Relaxed structures from a DFT study of Ag on Cu's site at the 1/2⟨110⟩ 60° dislocation in Cu (Fm-3m)

They can include metastable forms and reference structures, such as a clean host or a free molecule. Learned potentials proposed many of the starting structures, and made any amorphous part.

The defect in the dipole's cell (AgCu629), relaxed in PBEsol with the first 426 atoms held:
630
Lattice="38.3183 0 -0.6299 1.134 24.7042 0.6525 0 0 7.559" pbc="T T T"
Cu 18.339 0.992 -0.262
Cu 37.302 9.267 -0.253
Cu 22.832 0.849 -0.23
Cu 27.319 0.823 -0.156
Cu 19.851 2.97 -0.183
Cu 34.447 11.239 -0.177
Cu 31.819 0.883 -0.057
Cu 24.316 2.868 -0.147
Cu 28.772 2.868 -0.083
Cu 25.798 4.902 -0.086
Cu 21.376 4.965 -0.121
Cu 16.905 5.121 -0.135
Cu 22.924 6.986 -0.073
Cu 27.272 6.958 -0.053
Cu 31.613 7.018 -0.056
Cu 18.603 7.118 -0.092
Cu 35.933 7.139 -0.117
Cu 33.022 9.123 -0.106
Cu 30.176 11.139 -0.064
Cu 31.607 13.244 -0.091
Cu 33.232 2.956 -0.027
Cu 37.722 3.107 0.033
Cu 30.205 4.933 -0.049
Cu 34.618 5.036 -0.019
Cu 24.434 9.028 -0.037
Cu 28.729 9.04 -0.048
Cu 20.152 9.137 -0.045
Cu 25.911 11.092 -0.016
Cu 21.645 11.161 -0.004
Cu 23.115 13.19 0.03
Cu 27.36 13.18 -0.005
Cu 28.777 15.287 0.007
Cu 30.151 17.4 0.036
Cu 24.568 15.238 0.063
Cu 20.353 15.375 0.083
Cu 25.974 17.339 0.115
Cu 21.868 17.389 0.132
Cu 24.024 19.441 0.17
Cu 28.649 19.459 0.201
Cu 1.882 7.311 0.271
Cu 25.514 21.459 0.269
Cu 22.476 23.546 0.329
Cu 30.078 21.494 0.379
Cu 26.986 23.493 0.387
Cu 31.522 23.528 0.525
Cu 0.779 5.183 0.729
Cu 3.948 3.23 0.837
Cu 20.588 0.906 1.011
Cu 16.083 1.089 0.986
Cu 11.574 1.232 0.953
Cu 8.514 3.272 1.002
Cu 5.376 5.264 1.049
Cu 25.073 0.823 1.06
Cu 22.087 2.905 1.091
Cu 26.544 2.857 1.143
Cu 17.604 3.058 1.067
Cu 13.071 3.241 1.051
Cu 19.151 5.034 1.129
Cu 14.624 5.216 1.125
Cu 9.965 5.306 1.124
Cu 38.073 7.225 1.056
Cu 35.164 9.186 1.094
Cu 33.741 13.292 1.095
Cu 29.57 0.842 1.157
Cu 34.068 0.947 1.237
Cu 31.001 2.902 1.207
Cu 23.59 4.921 1.154
Cu 28.002 4.907 1.194
Cu 32.408 4.977 1.225
Cu 20.756 7.04 1.176
Cu 25.098 6.959 1.198
Cu 29.444 6.98 1.209
Cu 33.777 7.071 1.185
Cu 16.478 7.215 1.163
Cu 8.213 7.37 1.197
Cu 12.332 7.409 1.169
Cu 26.582 9.021 1.222
Cu 22.288 9.067 1.22
Cu 30.876 9.075 1.191
Cu 18.027 9.23 1.212
Cu 13.807 9.441 1.219
Cu 28.043 11.108 1.226
Cu 32.311 11.181 1.15
Cu 29.481 13.21 1.22
Cu 30.89 15.311 1.211
Cu 32.265 17.403 1.168
Cu 35.471 3.026 1.258
Cu 36.843 5.107 1.274
Cu 23.778 11.107 1.253
Cu 19.519 11.247 1.256
Cu 15.279 11.455 1.26
Cu 25.239 13.164 1.277
Cu 20.992 13.262 1.296
Cu 16.753 13.47 1.3
Cu 22.46 15.28 1.336
Cu 26.672 15.254 1.301
Cu 18.243 15.485 1.344
Cu 4.005 7.338 1.35
Cu 23.921 17.324 1.386
Cu 28.05 17.378 1.352
Cu 19.789 17.499 1.393
Cu 15.524 17.684 1.382
Cu 26.353 19.438 1.435
Cu 21.692 19.502 1.432
Cu 17.148 19.687 1.429
Cu 30.935 19.482 1.532
Cu 23.237 21.484 1.509
Cu 18.7 21.659 1.49
Cu 14.21 21.822 1.469
Cu 15.713 23.815 1.548
Cu 27.796 21.473 1.567
Cu 24.729 23.501 1.611
Cu 20.22 23.628 1.573
Cu 32.362 21.517 1.75
Cu 29.252 23.505 1.707
Cu 33.785 23.576 1.852
Cu 1.669 3.186 1.986
Cu 13.827 1.177 2.232
Cu 6.231 3.251 2.2
Cu 3.078 5.236 2.17
Cu 22.832 0.849 2.29
Cu 18.339 0.992 2.257
Cu 19.851 2.97 2.336
Cu 15.343 3.156 2.32
Cu 10.794 3.279 2.294
Cu 37.302 9.267 2.267
Cu 34.447 11.239 2.343
Cu 27.319 0.823 2.363
Cu 24.316 2.868 2.373
Cu 28.772 2.868 2.437
Cu 25.798 4.902 2.434
Cu 21.376 4.965 2.399
Cu 16.905 5.121 2.384
Cu 7.662 5.286 2.365
Cu 12.299 5.29 2.387
Cu 22.924 6.986 2.447
Cu 18.603 7.118 2.427
Cu 35.933 7.139 2.403
Cu 14.389 7.326 2.424
Cu 10.282 7.41 2.438
Cu 33.022 9.123 2.414
Cu 31.607 13.244 2.429
Cu 33.018 15.344 2.383
Cu 31.819 0.883 2.463
Cu 33.232 2.956 2.492
Cu 30.205 4.933 2.47
Cu 34.618 5.036 2.501
Cu 27.272 6.958 2.466
Cu 31.613 7.018 2.463
Cu 6.117 7.343 2.503
Cu 24.434 9.028 2.483
Cu 28.729 9.04 2.472
Cu 20.152 9.137 2.475
Cu 15.915 9.339 2.473
Cu 11.7 9.499 2.49
Cu 25.911 11.092 2.504
Cu 30.176 11.139 2.456
Cu 21.645 11.161 2.515
Cu 17.398 11.351 2.517
Cu 13.156 11.537 2.525
Cu 23.115 13.19 2.549
Cu 27.36 13.18 2.514
Cu 28.777 15.287 2.526
Cu 37.722 3.107 2.552
Cu 18.872 13.364 2.558
Cu 14.627 13.561 2.56
Cu 24.568 15.238 2.583
Cu 20.353 15.375 2.603
Cu 16.121 15.583 2.602
Cu 25.974 17.339 2.635
Cu 30.151 17.4 2.555
Cu 21.868 17.389 2.652
Cu 17.672 17.601 2.65
Cu 24.025 19.441 2.689
Cu 28.649 19.459 2.72
Cu 19.401 19.596 2.692
Cu 14.919 19.76 2.68
Cu 16.449 21.751 2.742
Cu 1.882 7.311 2.79
Cu 25.514 21.459 2.788
Cu 20.964 21.561 2.758
Cu 22.476 23.546 2.849
Cu 17.964 23.725 2.821
Cu 13.468 23.881 2.791
Cu 30.078 21.494 2.898
Cu 26.986 23.493 2.907
Cu 31.522 23.528 3.045
Cu 0.779 5.183 3.249
Cu 3.948 3.23 3.357
Cu 20.588 0.906 3.531
Cu 16.083 1.089 3.505
Cu 11.574 1.232 3.472
Cu 8.514 3.272 3.521
Cu 25.073 0.823 3.579
Cu 22.087 2.905 3.61
Cu 17.604 3.058 3.587
Cu 13.071 3.241 3.571
Cu 19.151 5.034 3.649
Cu 14.624 5.216 3.644
Cu 5.376 5.264 3.569
Cu 9.965 5.306 3.644
Cu 38.073 7.225 3.576
Cu 35.164 9.186 3.614
Cu 33.741 13.292 3.615
Cu 29.57 0.842 3.676
Cu 26.544 2.857 3.662
Cu 31.001 2.902 3.727
Cu 23.59 4.921 3.674
Cu 28.002 4.907 3.713
Cu 32.408 4.977 3.744
Cu 20.756 7.04 3.696
Cu 25.098 6.959 3.718
Cu 29.444 6.98 3.729
Cu 33.777 7.071 3.705
Cu 16.478 7.215 3.683
Cu 8.213 7.37 3.717
Cu 12.332 7.409 3.689
Cu 26.582 9.021 3.741
Cu 22.288 9.067 3.739
Cu 30.876 9.075 3.711
Cu 18.027 9.23 3.732
Cu 13.807 9.441 3.739
Cu 28.043 11.108 3.746
Cu 32.311 11.181 3.669
Cu 29.481 13.21 3.74
Cu 30.89 15.311 3.731
Cu 32.265 17.403 3.688
Cu 34.068 0.947 3.757
Cu 35.471 3.026 3.777
Cu 36.843 5.107 3.793
Cu 23.778 11.107 3.772
Cu 19.519 11.247 3.776
Cu 15.279 11.455 3.779
Cu 25.239 13.164 3.796
Cu 20.992 13.262 3.816
Cu 16.753 13.47 3.819
Cu 26.672 15.254 3.821
Cu 4.005 7.338 3.87
Cu 22.46 15.28 3.855
Cu 18.243 15.485 3.864
Cu 23.921 17.324 3.905
Cu 28.05 17.378 3.872
Cu 19.789 17.499 3.913
Cu 15.524 17.684 3.902
Cu 17.148 19.687 3.948
Cu 26.353 19.438 3.955
Cu 21.692 19.502 3.951
Cu 23.237 21.484 4.028
Cu 18.7 21.659 4.01
Cu 14.21 21.822 3.989
Cu 30.935 19.482 4.052
Cu 27.796 21.473 4.087
Cu 24.729 23.501 4.13
Cu 20.22 23.628 4.093
Cu 15.713 23.815 4.068
Cu 29.252 23.505 4.226
Cu 32.362 21.517 4.27
Cu 33.785 23.576 4.372
Cu 1.669 3.186 4.505
Cu 6.231 3.251 4.719
Cu 3.078 5.236 4.69
Cu 22.832 0.849 4.81
Cu 18.339 0.992 4.777
Cu 13.827 1.177 4.751
Cu 15.343 3.156 4.84
Cu 10.794 3.279 4.814
Cu 37.302 9.267 4.786
Cu 27.319 0.823 4.883
Cu 24.316 2.868 4.892
Cu 19.851 2.97 4.856
Cu 21.376 4.965 4.919
Cu 16.905 5.121 4.904
Cu 7.662 5.286 4.885
Cu 12.299 5.29 4.907
Cu 18.603 7.118 4.947
Cu 35.933 7.139 4.922
Cu 14.389 7.326 4.943
Cu 33.022 9.123 4.934
Cu 34.447 11.239 4.862
Cu 31.607 13.244 4.948
Cu 33.018 15.344 4.902
Cu 31.819 0.883 4.982
Cu 28.772 2.868 4.956
Cu 33.232 2.956 5.012
Cu 25.798 4.902 4.953
Cu 30.205 4.933 4.99
Cu 34.618 5.036 5.02
Cu 22.924 6.986 4.966
Cu 27.272 6.958 4.986
Cu 31.613 7.018 4.983
Cu 6.117 7.343 5.022
Cu 10.282 7.41 4.958
Cu 24.434 9.028 5.003
Cu 28.729 9.04 4.992
Cu 20.152 9.137 4.994
Cu 15.915 9.339 4.992
Cu 11.7 9.499 5.01
Cu 25.911 11.092 5.023
Cu 30.176 11.139 4.975
Cu 21.645 11.161 5.035
Cu 17.398 11.351 5.037
Cu 13.156 11.537 5.045
Cu 27.36 13.18 5.034
Cu 28.777 15.287 5.046
Cu 37.722 3.107 5.072
Cu 23.115 13.19 5.069
Cu 18.872 13.364 5.078
Cu 14.627 13.561 5.08
Cu 24.568 15.238 5.102
Cu 20.353 15.375 5.122
Cu 16.121 15.583 5.122
Cu 30.151 17.4 5.075
Cu 25.974 17.339 5.155
Cu 21.868 17.389 5.172
Cu 17.672 17.601 5.17
Cu 24.024 19.441 5.209
Cu 28.649 19.459 5.24
Cu 19.401 19.596 5.211
Cu 14.919 19.76 5.199
Cu 1.882 7.311 5.31
Cu 25.514 21.459 5.308
Cu 20.964 21.561 5.278
Cu 16.449 21.751 5.262
Cu 17.964 23.725 5.341
Cu 13.468 23.881 5.311
Cu 30.078 21.494 5.418
Cu 22.476 23.546 5.368
Cu 26.986 23.493 5.427
Cu 31.522 23.528 5.564
Cu 0.779 5.183 5.768
Cu 3.948 3.23 5.877
Cu 16.083 1.089 6.025
Cu 11.574 1.232 5.992
Cu 8.514 3.272 6.041
Cu 25.073 0.823 6.099
Cu 20.588 0.906 6.05
Cu 22.087 2.905 6.13
Cu 17.604 3.058 6.107
Cu 13.071 3.241 6.09
Cu 5.376 5.264 6.088
Cu 38.073 7.225 6.096
Cu 35.164 9.186 6.133
Cu 33.741 13.292 6.134
Cu 29.57 0.842 6.196
Cu 26.544 2.857 6.182
Cu 31.001 2.902 6.247
Cu 23.59 4.921 6.194
Cu 28.002 4.907 6.233
Cu 19.151 5.034 6.168
Cu 14.624 5.216 6.164
Cu 9.965 5.306 6.164
Cu 20.756 7.04 6.215
Cu 25.098 6.959 6.237
Cu 29.444 6.98 6.249
Cu 33.777 7.071 6.224
Cu 16.478 7.215 6.202
Cu 8.213 7.37 6.236
Cu 12.332 7.409 6.209
Cu 30.876 9.075 6.231
Cu 32.311 11.181 6.189
Cu 32.265 17.403 6.207
Cu 34.068 0.947 6.277
Cu 35.471 3.026 6.297
Cu 32.408 4.977 6.264
Cu 36.843 5.107 6.313
Cu 26.582 9.021 6.261
Cu 22.288 9.067 6.259
Cu 18.027 9.23 6.251
Cu 13.807 9.441 6.258
Cu 23.778 11.107 6.292
Cu 28.043 11.108 6.265
Cu 19.519 11.247 6.296
Cu 15.279 11.455 6.299
Cu 25.239 13.164 6.316
Cu 29.481 13.21 6.259
Cu 20.992 13.262 6.335
Cu 16.753 13.47 6.339
Cu 26.672 15.254 6.34
Cu 30.89 15.311 6.251
Cu 4.005 7.338 6.389
Cu 22.46 15.28 6.375
Cu 18.243 15.485 6.384
Cu 23.921 17.324 6.425
Cu 28.05 17.378 6.392
Cu 19.789 17.499 6.433
Cu 15.524 17.684 6.422
Cu 26.353 19.438 6.475
Cu 21.692 19.502 6.471
Cu 17.148 19.687 6.468
Cu 23.237 21.484 6.548
Cu 18.7 21.659 6.53
Cu 14.21 21.822 6.509
Cu 30.935 19.482 6.572
Cu 27.796 21.473 6.606
Cu 24.729 23.501 6.65
Cu 20.22 23.628 6.614
Cu 15.713 23.815 6.588
Cu 29.252 23.505 6.746
Cu 32.362 21.517 6.789
Cu 33.785 23.576 6.892
Cu 1.669 3.186 7.025
Cu 6.231 3.251 7.239
Cu 3.078 5.236 7.209
Cu 13.827 1.177 7.271
Cu 10.794 3.279 7.334
Cu 15.343 3.156 7.359
Cu 7.662 5.286 7.405
Cu 12.299 5.29 7.426
Cu 33.018 15.344 7.422
Cu 6.117 7.343 7.542
Cu 14.389 7.326 7.463
Cu 10.282 7.41 7.478
Cu 15.915 9.339 7.512
Cu 11.7 9.499 7.53
Cu 17.398 11.351 7.556
Cu 13.156 11.537 7.565
Cu 18.872 13.364 7.599
Cu 14.627 13.561 7.599
Cu 16.121 15.583 7.641
Cu 17.672 17.601 7.689
Cu 19.401 19.596 7.732
Cu 14.919 19.76 7.72
Cu 20.964 21.561 7.798
Cu 16.449 21.751 7.781
Cu 13.468 23.881 7.83
Cu 17.964 23.725 7.86
Cu 36.319 1.029 0.007
Cu 33.236 19.515 0.436
Cu 34.636 21.572 0.59
Cu 36.042 23.651 0.636
Cu 2.518 1.182 0.718
Cu 37.765 19.654 0.665
Cu 39.141 21.737 0.676
Cu 36.508 17.537 0.843
Cu 7.055 1.241 0.868
Cu 38.006 13.443 0.908
Cu 36.581 11.313 0.997
Cu 35.151 15.406 1.004
Cu 9.596 9.492 1.25
Cu 5.38 9.429 1.329
Cu 6.794 11.525 1.326
Cu 11.033 11.573 1.277
Cu 8.233 13.634 1.326
Cu 12.497 13.623 1.303
Cu 5.42 15.617 1.332
Cu 9.7 15.719 1.335
Cu 13.989 15.658 1.338
Cu 2.447 17.685 1.337
Cu 6.898 17.767 1.32
Cu 3.858 19.824 1.308
Cu 2.228 23.82 1.326
Cu 2.532 11.455 1.441
Cu 3.964 13.552 1.391
Cu 1.097 15.566 1.444
Cu 11.198 17.778 1.361
Cu 8.305 19.844 1.366
Cu 12.707 19.812 1.406
Cu 5.296 21.864 1.354
Cu 9.76 21.887 1.422
Cu 6.734 23.911 1.413
Cu 1.119 9.35 1.524
Cu 11.229 23.916 1.505
Cu 0.257 1.113 1.929
Cu 35.523 19.576 1.856
Cu 36.895 21.655 1.904
Cu 38.297 23.737 1.926
Cu 38.644 17.619 2.029
Cu 4.785 1.222 2.053
Cu 9.32 1.25 2.181
Cu 38.714 11.393 2.162
Cu 37.283 15.492 2.157
Cu 34.386 17.446 2.241
Cu 35.874 13.361 2.262
Cu 36.319 1.028 2.526
Cu 7.492 9.455 2.54
Cu 4.666 11.494 2.634
Cu 8.912 11.564 2.556
Cu 6.103 13.586 2.611
Cu 10.364 13.647 2.57
Cu 7.549 15.705 2.601
Cu 11.847 15.704 2.594
Ag 4.674 17.734 2.608
Cu 13.364 17.744 2.632
Cu 9.034 17.787 2.611
Cu 1.669 19.723 2.581
Cu 10.503 19.84 2.648
Cu 6.125 19.867 2.611
Cu 3.057 21.818 2.589
Cu 7.54 21.895 2.649
Cu 4.481 23.878 2.624
Cu 3.255 9.402 2.669
Cu 1.82 13.503 2.717
Cu 3.227 15.581 2.654
Cu 11.984 21.868 2.71
Cu 8.988 23.926 2.726
Cu 33.236 19.515 2.956
Cu 34.636 21.573 3.109
Cu 2.518 1.182 3.239
Cu 37.765 19.653 3.183
Cu 39.141 21.738 3.194
Cu 36.042 23.652 3.155
Cu 7.056 1.241 3.388
Cu 38.006 13.443 3.429
Cu 36.509 17.538 3.363
Cu 36.581 11.313 3.518
Cu 35.152 15.407 3.524
Cu 5.38 9.429 3.849
Cu 9.596 9.492 3.769
Cu 6.794 11.526 3.846
Cu 11.033 11.573 3.796
Cu 8.233 13.634 3.843
Cu 12.497 13.623 3.822
Cu 2.229 23.82 3.846
Cu 3.963 13.551 3.917
Cu 5.417 15.619 3.9
Cu 9.7 15.719 3.852
Cu 13.989 15.658 3.857
Cu 2.451 17.684 3.91
Cu 6.898 17.768 3.894
Cu 11.198 17.778 3.88
Cu 3.859 19.827 3.88
Cu 8.304 19.844 3.891
Cu 12.707 19.812 3.926
Cu 5.297 21.864 3.879
Cu 9.759 21.887 3.943
Cu 6.735 23.911 3.934
Cu 1.119 9.349 4.044
Cu 2.532 11.454 3.963
Cu 1.099 15.565 3.969
Cu 11.229 23.916 4.026
Cu 0.257 1.114 4.449
Cu 35.522 19.576 4.375
Cu 36.894 21.656 4.423
Cu 38.296 23.738 4.445
Cu 4.785 1.22 4.573
Cu 38.642 17.621 4.554
Cu 9.318 1.248 4.701
Cu 38.716 11.396 4.682
Cu 37.285 15.493 4.678
Cu 35.875 13.362 4.782
Cu 34.384 17.446 4.76
Cu 36.32 1.028 5.046
Cu 7.493 9.455 5.059
Cu 8.913 11.562 5.074
Cu 6.106 13.585 5.135
Cu 10.365 13.647 5.088
Cu 7.561 15.695 5.125
Cu 11.848 15.704 5.112
Cu 9.037 17.784 5.137
Cu 1.657 19.73 5.104
Cu 6.083 19.813 5.128
Cu 3.054 21.82 5.114
Cu 4.481 23.876 5.145
Cu 3.255 9.403 5.189
Cu 4.666 11.495 5.155
Cu 1.827 13.517 5.236
Cu 3.254 15.631 5.171
Cu 4.669 17.729 5.17
Cu 13.365 17.744 5.151
Cu 10.501 19.838 5.169
Cu 7.524 21.876 5.169
Cu 11.982 21.867 5.231
Cu 8.982 23.919 5.246
Cu 33.237 19.515 5.476
Cu 34.636 21.572 5.629
Cu 37.759 19.656 5.703
Cu 39.136 21.741 5.714
Cu 36.042 23.651 5.675
Cu 2.517 1.183 5.758
Cu 7.054 1.239 5.907
Cu 38.01 13.446 5.948
Cu 36.505 17.538 5.881
Cu 36.582 11.313 6.037
Cu 35.151 15.407 6.043
Cu 9.596 9.492 6.289
Cu 11.032 11.574 6.316
Cu 12.497 13.623 6.342
Cu 5.381 9.428 6.368
Cu 6.795 11.523 6.365
Cu 3.965 13.568 6.434
Cu 8.238 13.629 6.364
Cu 5.41 15.658 6.397
Cu 9.707 15.715 6.373
Cu 13.988 15.658 6.377
Cu 2.486 17.688 6.404
Cu 6.856 17.762 6.387
Cu 11.201 17.777 6.4
Cu 3.87 19.787 6.373
Cu 8.29 19.835 6.408
Cu 12.708 19.812 6.446
Cu 5.292 21.849 6.396
Cu 2.227 23.822 6.365
Cu 2.533 11.461 6.482
Cu 1.108 15.572 6.487
Cu 9.752 21.882 6.462
Cu 6.731 23.904 6.453
Cu 11.226 23.913 6.545
Cu 1.119 9.351 6.563
Cu 35.521 19.576 6.896
Cu 36.894 21.656 6.944
Cu 0.257 1.114 6.969
Cu 38.296 23.738 6.967
Cu 4.784 1.22 7.091
Cu 38.638 17.621 7.062
Cu 9.318 1.248 7.22
Cu 38.716 11.396 7.201
Cu 37.283 15.492 7.195
Cu 35.875 13.362 7.301
Cu 34.385 17.446 7.281
Cu 7.493 9.455 7.58
Cu 8.913 11.562 7.596
Cu 6.107 13.584 7.644
Cu 10.365 13.647 7.61
Cu 7.562 15.696 7.635
Cu 11.848 15.704 7.634
Cu 4.67 17.73 7.607
Cu 9.037 17.784 7.645
Cu 1.656 19.729 7.614
Cu 3.053 21.818 7.623
Cu 3.255 9.403 7.708
Cu 4.667 11.496 7.671
Cu 3.255 15.632 7.694
Cu 13.365 17.744 7.672
Cu 6.083 19.813 7.651
Cu 10.502 19.838 7.686
Cu 7.523 21.876 7.689
Cu 11.982 21.867 7.749
Cu 4.48 23.876 7.662
Cu 1.827 13.517 7.756
Cu 8.982 23.919 7.765

The host alone in the perfect supercell (Cu243), relaxed in PBEsol:
243
Lattice="19.6389 0 1.2598 10.9105 18.5157 1.2598 0 0 7.559" pbc="T T T"
Cu 0 0 0
Cu 2.182 0 1.26
Cu 6.546 0 1.26
Cu 10.911 0 1.26
Cu 15.275 0 1.26
Cu 3.637 2.057 1.26
Cu 8.001 2.057 1.26
Cu 12.365 2.057 1.26
Cu 16.729 2.057 1.26
Cu 5.092 4.115 1.26
Cu 9.456 4.115 1.26
Cu 13.82 4.115 1.26
Cu 6.546 6.172 1.26
Cu 10.911 6.172 1.26
Cu 15.275 6.172 1.26
Cu 8.001 8.229 1.26
Cu 12.365 8.229 1.26
Cu 9.456 10.287 1.26
Cu 13.82 10.287 1.26
Cu 10.911 12.344 1.26
Cu 12.365 14.401 1.26
Cu 0 0 2.52
Cu 4.364 0 2.52
Cu 8.728 0 2.52
Cu 13.093 0 2.52
Cu 17.457 0 2.52
Cu 1.455 2.057 2.52
Cu 5.819 2.057 2.52
Cu 10.183 2.057 2.52
Cu 14.547 2.057 2.52
Cu 18.912 2.057 2.52
Cu 2.909 4.115 2.52
Cu 7.274 4.115 2.52
Cu 11.638 4.115 2.52
Cu 16.002 4.115 2.52
Cu 20.366 4.115 2.52
Cu 4.364 6.172 2.52
Cu 8.728 6.172 2.52
Cu 13.093 6.172 2.52
Cu 17.457 6.172 2.52
Cu 21.821 6.172 2.52
Cu 5.819 8.229 2.52
Cu 10.183 8.229 2.52
Cu 14.547 8.229 2.52
Cu 18.912 8.229 2.52
Cu 23.276 8.229 2.52
Cu 7.274 10.287 2.52
Cu 11.638 10.287 2.52
Cu 16.002 10.287 2.52
Cu 20.366 10.287 2.52
Cu 24.73 10.287 2.52
Cu 8.728 12.344 2.52
Cu 13.093 12.344 2.52
Cu 17.457 12.344 2.52
Cu 21.821 12.344 2.52
Cu 26.185 12.344 2.52
Cu 10.183 14.401 2.52
Cu 14.547 14.401 2.52
Cu 18.912 14.401 2.52
Cu 23.276 14.401 2.52
Cu 27.64 14.401 2.52
Cu 11.638 16.458 2.52
Cu 16.002 16.458 2.52
Cu 20.366 16.458 2.52
Cu 24.73 16.458 2.52
Cu 29.095 16.458 2.52
Cu 2.182 0 3.78
Cu 6.546 0 3.78
Cu 10.911 0 3.78
Cu 15.275 0 3.78
Cu 3.637 2.057 3.78
Cu 8.001 2.057 3.779
Cu 12.365 2.057 3.78
Cu 16.729 2.057 3.78
Cu 5.092 4.115 3.78
Cu 9.456 4.115 3.78
Cu 13.82 4.115 3.78
Cu 18.184 4.115 3.78
Cu 6.546 6.172 3.78
Cu 10.911 6.172 3.78
Cu 15.275 6.172 3.78
Cu 19.639 6.172 3.779
Cu 8.001 8.229 3.78
Cu 12.365 8.229 3.78
Cu 16.729 8.229 3.78
Cu 21.094 8.229 3.78
Cu 9.456 10.287 3.78
Cu 13.82 10.287 3.779
Cu 18.184 10.287 3.78
Cu 22.548 10.287 3.78
Cu 10.911 12.344 3.78
Cu 15.275 12.344 3.78
Cu 19.639 12.344 3.779
Cu 24.003 12.344 3.78
Cu 12.365 14.401 3.78
Cu 16.729 14.401 3.78
Cu 21.094 14.401 3.78
Cu 25.458 14.401 3.78
Cu 13.82 16.458 3.78
Cu 18.184 16.458 3.78
Cu 22.548 16.458 3.78
Cu 26.912 16.458 3.78
Cu 0 0 5.039
Cu 4.364 0 5.039
Cu 8.728 0 5.039
Cu 13.093 0 5.039
Cu 17.457 0 5.039
Cu 1.455 2.057 5.039
Cu 5.819 2.057 5.039
Cu 10.183 2.057 5.039
Cu 14.547 2.057 5.039
Cu 18.912 2.057 5.039
Cu 2.909 4.115 5.039
Cu 7.274 4.115 5.039
Cu 11.638 4.115 5.039
Cu 16.002 4.115 5.039
Cu 20.366 4.115 5.039
Cu 4.364 6.172 5.039
Cu 8.728 6.172 5.039
Cu 13.093 6.172 5.039
Cu 17.457 6.172 5.039
Cu 21.821 6.172 5.039
Cu 5.819 8.229 5.039
Cu 10.183 8.229 5.039
Cu 14.547 8.229 5.039
Cu 18.912 8.229 5.039
Cu 23.276 8.229 5.039
Cu 7.274 10.287 5.039
Cu 11.638 10.287 5.039
Cu 16.002 10.287 5.039
Cu 20.366 10.287 5.039
Cu 24.73 10.287 5.039
Cu 8.728 12.344 5.039
Cu 13.093 12.344 5.039
Cu 17.457 12.344 5.039
Cu 21.821 12.344 5.039
Cu 26.185 12.344 5.039
Cu 10.183 14.401 5.039
Cu 14.547 14.401 5.039
Cu 18.912 14.401 5.039
Cu 23.276 14.401 5.039
Cu 27.64 14.401 5.039
Cu 11.638 16.458 5.039
Cu 16.002 16.458 5.039
Cu 20.366 16.458 5.039
Cu 24.73 16.458 5.039
Cu 29.095 16.458 5.039
Cu 2.182 0 6.299
Cu 6.546 0 6.299
Cu 10.911 0 6.299
Cu 15.275 0 6.299
Cu 3.637 2.057 6.299
Cu 8.001 2.057 6.299
Cu 12.365 2.057 6.299
Cu 16.729 2.057 6.299
Cu 5.092 4.115 6.299
Cu 9.456 4.115 6.299
Cu 13.82 4.115 6.299
Cu 18.184 4.115 6.299
Cu 6.546 6.172 6.299
Cu 10.911 6.172 6.299
Cu 15.275 6.172 6.299
Cu 19.639 6.172 6.299
Cu 8.001 8.229 6.299
Cu 12.365 8.229 6.299
Cu 16.729 8.229 6.299
Cu 21.094 8.229 6.299
Cu 9.456 10.287 6.299
Cu 13.82 10.287 6.299
Cu 18.184 10.287 6.299
Cu 22.548 10.287 6.299
Cu 10.911 12.344 6.299
Cu 15.275 12.344 6.299
Cu 19.639 12.344 6.299
Cu 24.003 12.344 6.299
Cu 12.365 14.401 6.299
Cu 16.729 14.401 6.299
Cu 21.094 14.401 6.299
Cu 25.458 14.401 6.299
Cu 13.82 16.458 6.299
Cu 18.184 16.458 6.299
Cu 22.548 16.458 6.299
Cu 26.912 16.458 6.299
Cu 4.364 0 7.559
Cu 8.728 0 7.559
Cu 13.093 0 7.559
Cu 17.457 0 7.559
Cu 1.455 2.057 7.559
Cu 5.819 2.057 7.559
Cu 10.183 2.057 7.559
Cu 14.547 2.057 7.559
Cu 18.912 2.057 7.559
Cu 2.909 4.115 7.559
Cu 7.274 4.115 7.559
Cu 11.638 4.115 7.559
Cu 16.002 4.115 7.559
Cu 20.366 4.115 7.559
Cu 4.364 6.172 7.559
Cu 8.728 6.172 7.559
Cu 13.093 6.172 7.559
Cu 17.457 6.172 7.559
Cu 21.821 6.172 7.559
Cu 5.819 8.229 7.559
Cu 10.183 8.229 7.559
Cu 14.547 8.229 7.559
Cu 18.912 8.229 7.559
Cu 23.276 8.229 7.559
Cu 7.274 10.287 7.559
Cu 11.638 10.287 7.559
Cu 16.002 10.287 7.559
Cu 20.366 10.287 7.559
Cu 24.73 10.287 7.559
Cu 8.728 12.344 7.559
Cu 13.093 12.344 7.559
Cu 17.457 12.344 7.559
Cu 21.821 12.344 7.559
Cu 26.185 12.344 7.559
Cu 10.183 14.401 7.559
Cu 14.547 14.401 7.559
Cu 18.912 14.401 7.559
Cu 23.276 14.401 7.559
Cu 27.64 14.401 7.559
Cu 11.638 16.458 7.559
Cu 16.002 16.458 7.559
Cu 20.366 16.458 7.559
Cu 24.73 16.458 7.559
Cu 29.095 16.458 7.559
Cu 18.184 4.115 8.819
Cu 19.639 6.172 8.819
Cu 16.729 8.229 8.819
Cu 21.094 8.229 8.819
Cu 18.184 10.287 8.819
Cu 22.548 10.287 8.819
Cu 15.275 12.344 8.819
Cu 19.639 12.344 8.819
Cu 24.003 12.344 8.819
Cu 16.729 14.401 8.819
Cu 21.094 14.401 8.819
Cu 25.458 14.401 8.819
Cu 13.82 16.458 8.819
Cu 18.184 16.458 8.819
Cu 22.548 16.458 8.819
Cu 26.912 16.458 8.819
